Relaxed surfaces of Tm2CoIn8 (P4/mmm)

Miller indices refer to the conventional cell with roughly a = 4.5 Å, c = 11.9 Å. A slab's termination, or an adsorbate's site, needn't be the most stable one. Unless it was free, the lattice is the bulk crystal's, which may come from another functional.

A (113) slab (5 Co, 40 In and 10 Tm atoms), relaxed in PBEsol:
55
Lattice="6.3602 0 0 3.1801 15.2602 0 0 0 25.9209" pbc="T T F"
In 4.727 15.224 7.544
In 7.993 15.225 7.545
In 3.181 2.821 7.575
In 1.614 5.659 7.743
In 4.746 5.658 7.745
Tm 6.361 2.806 7.898
In 6.361 8.526 7.908
In 4.779 11.299 8.1
In 7.942 11.299 8.102
Tm 3.18 8.53 8.274
Co 6.36 13.408 8.308
In 4.734 13.323 10.247
In 7.987 13.324 10.247
Tm 3.18 0.793 10.301
In 6.36 0.828 10.311
In 1.631 3.658 10.377
In 4.729 3.659 10.378
In 3.179 6.427 10.541
Co 3.18 11.23 10.538
Tm 6.36 6.444 10.653
In 4.842 9.221 10.736
In 7.877 9.222 10.735
In 4.745 11.36 12.684
In 7.976 11.36 12.684
Tm 3.18 14.129 12.855
In 6.36 14.152 12.862
In 1.59 1.666 12.96
In 4.77 1.666 12.96
Co 6.36 9.296 12.96
In 6.36 4.439 13.059
Tm 3.18 4.462 13.066
In 1.615 7.232 13.237
In 4.745 7.231 13.237
In 4.843 9.37 15.186
In 7.879 9.37 15.185
Tm 6.361 12.148 15.268
Co 3.18 7.361 15.383
In 3.181 12.165 15.38
In 4.729 14.933 15.543
In 7.992 14.933 15.543
In 3.18 2.503 15.61
Tm 6.36 2.538 15.62
In 1.626 5.268 15.674
In 4.734 5.268 15.674
Co 6.36 5.184 17.613
Tm 3.18 10.061 17.647
In 1.581 7.293 17.821
In 4.779 7.292 17.819
Tm 3.18 0.525 18.023
In 6.359 10.065 18.012
In 4.746 12.932 18.178
In 7.974 12.933 18.176
In 6.359 0.51 18.346
In 1.633 3.368 18.377
In 4.727 3.367 18.376

A (001) slab (1 Co, 8 In and 2 Tm atoms), relaxed in PBEsol with the first 3 atoms held:
11
Lattice="4.4974 0 0 0 4.4974 0 0 0 24.9184" pbc="T T F"
Co 0 0 11.313
In 2.249 0 12.744
In 0 2.249 12.744
In 2.249 2.249 7.582
Tm 0 0 7.772
In 2.249 0 9.886
In 0 2.249 9.886
Tm 0 0 14.926
In 2.249 2.249 15.04
In 2.249 0 17.399
In 0 2.249 17.399

A (112) slab (8 Co, 64 In and 16 Tm atoms), relaxed in PBEsol:
88
Lattice="12.7205 0 0 0 13.5021 0 0 0 26.5208" pbc="T T F"
Co 0 13.329 8.011
In 1.623 11.39 8.285
In 11.098 11.39 8.285
In 6.36 8.638 8.435
In 0 8.711 8.437
In 4.84 11.313 8.429
In 7.88 11.313 8.429
In 1.582 5.913 8.803
In 11.138 5.913 8.803
Tm 3.168 8.709 8.835
Tm 9.553 8.709 8.835
In 4.76 5.917 8.856
In 7.96 5.917 8.856
In 3.197 3.222 9.098
In 9.523 3.222 9.098
Tm 0 3.15 9.364
Tm 6.36 3.231 9.504
In 1.695 0.534 9.704
In 4.827 0.519 9.666
In 7.894 0.519 9.666
In 11.026 0.534 9.704
Co 3.265 12.03 10.459
Co 9.455 12.03 10.459
In 1.564 10.018 11.109
In 11.156 10.018 11.109
In 4.813 9.96 11.191
In 7.907 9.96 11.191
In 3.176 7.228 11.489
In 9.544 7.228 11.489
Tm 0 7.317 11.54
Tm 6.36 7.266 11.628
In 1.617 4.501 11.718
In 11.104 4.501 11.718
In 4.733 4.506 11.797
In 7.988 4.506 11.797
Tm 3.19 1.74 12.249
Tm 9.53 1.74 12.249
In 0 1.776 12.171
In 6.36 1.772 12.269
In 1.615 12.526 12.498
In 4.783 12.514 12.549
In 7.937 12.514 12.549
In 11.106 12.526 12.498
Co 0 10.523 13.207
Co 6.36 10.489 13.313
In 1.577 8.498 13.971
In 4.746 8.486 14.023
In 7.975 8.486 14.023
In 11.143 8.498 13.971
In 0 5.738 14.252
In 6.36 5.734 14.35
Tm 3.17 5.77 14.272
Tm 9.551 5.77 14.272
In 1.628 3.004 14.723
In 11.093 3.004 14.723
In 4.744 3.009 14.803
In 7.977 3.009 14.803
Tm 0 0.244 14.893
Tm 6.36 0.193 14.981
In 3.184 0.282 15.032
In 9.537 0.282 15.032
In 1.547 11.052 15.329
In 11.173 11.052 15.329
In 4.796 10.994 15.412
In 7.925 10.994 15.412
Co 3.095 8.982 16.062
Co 9.625 8.982 16.062
In 4.665 6.976 16.816
In 8.055 6.976 16.816
In 1.533 6.991 16.855
In 11.187 6.991 16.855
Tm 0 4.28 17.017
Tm 6.36 4.36 17.157
In 3.163 4.288 17.422
In 9.558 4.288 17.422
In 1.6 1.593 17.664
In 4.778 1.597 17.718
In 7.942 1.597 17.718
In 11.12 1.593 17.664
Tm 3.192 12.304 17.686
Tm 9.528 12.304 17.686
In 1.52 9.699 18.091
In 11.2 9.699 18.091
In 6.36 12.301 18.084
In 0 12.374 18.086
In 4.737 9.622 18.236
In 7.983 9.622 18.236
Co 6.36 7.683 18.51

A (101) slab (6 Co, 48 In and 12 Tm atoms), relaxed in PBEsol:
66
Lattice="8.9947 0 0 0 12.7311 0 0 0 27.9222" pbc="T T F"
In 2.249 5.64 7.714
In 0.008 0.314 8.153
In 4.489 0.314 8.153
Tm 0.119 7.83 8.598
Tm 4.379 7.83 8.598
In 2.249 2.613 8.711
In 6.746 2.517 8.913
In 6.746 9.864 8.962
In 2.249 9.96 8.98
In 4.576 4.691 9.457
In 8.916 4.691 9.457
Co 4.506 11.08 9.796
Co 8.986 11.08 9.796
In 6.746 12.429 10.312
In 2.249 12.498 10.292
In 6.746 6.84 10.365
In 2.249 6.899 10.604
Tm 4.509 1.844 11.114
Tm 8.983 1.844 11.114
In 4.508 8.997 11.369
In 8.985 8.997 11.369
In 2.249 4.023 11.635
In 6.746 4.003 11.782
In 0.013 11.684 12.368
In 4.484 11.684 12.368
Tm 4.523 6.124 12.665
Tm 8.97 6.124 12.665
In 2.249 1.072 13.153
In 6.746 1.069 13.2
In 6.746 8.209 13.406
In 2.249 8.213 13.469
In 0 3.188 13.961
In 4.497 3.188 13.961
Co 0 9.554 13.961
Co 4.497 9.554 13.961
In 2.249 10.898 14.516
In 6.746 10.894 14.454
In 2.249 5.307 14.722
In 6.746 5.304 14.77
Tm 0.025 0.252 15.257
Tm 4.472 0.252 15.257
In 4.51 7.424 15.554
In 8.982 7.424 15.554
In 2.249 2.373 16.14
In 6.746 2.353 16.287
In 0.01 10.11 16.553
In 4.487 10.11 16.553
Tm 0.012 4.533 16.808
Tm 4.486 4.533 16.808
In 6.746 12.208 17.318
In 6.746 6.609 17.63
In 2.249 6.678 17.611
In 2.249 12.267 17.557
Co 0.009 8.027 18.127
Co 4.488 8.027 18.127
In 0.079 1.685 18.465
In 4.418 1.685 18.465
In 6.746 9.147 18.943
In 2.249 3.86 19.01
In 2.249 9.244 18.961
In 6.746 3.764 19.211
Tm 4.616 11.277 19.324
Tm 8.876 11.277 19.324
In 4.506 6.063 19.77
In 8.986 6.063 19.77
In 6.746 0.736 20.208
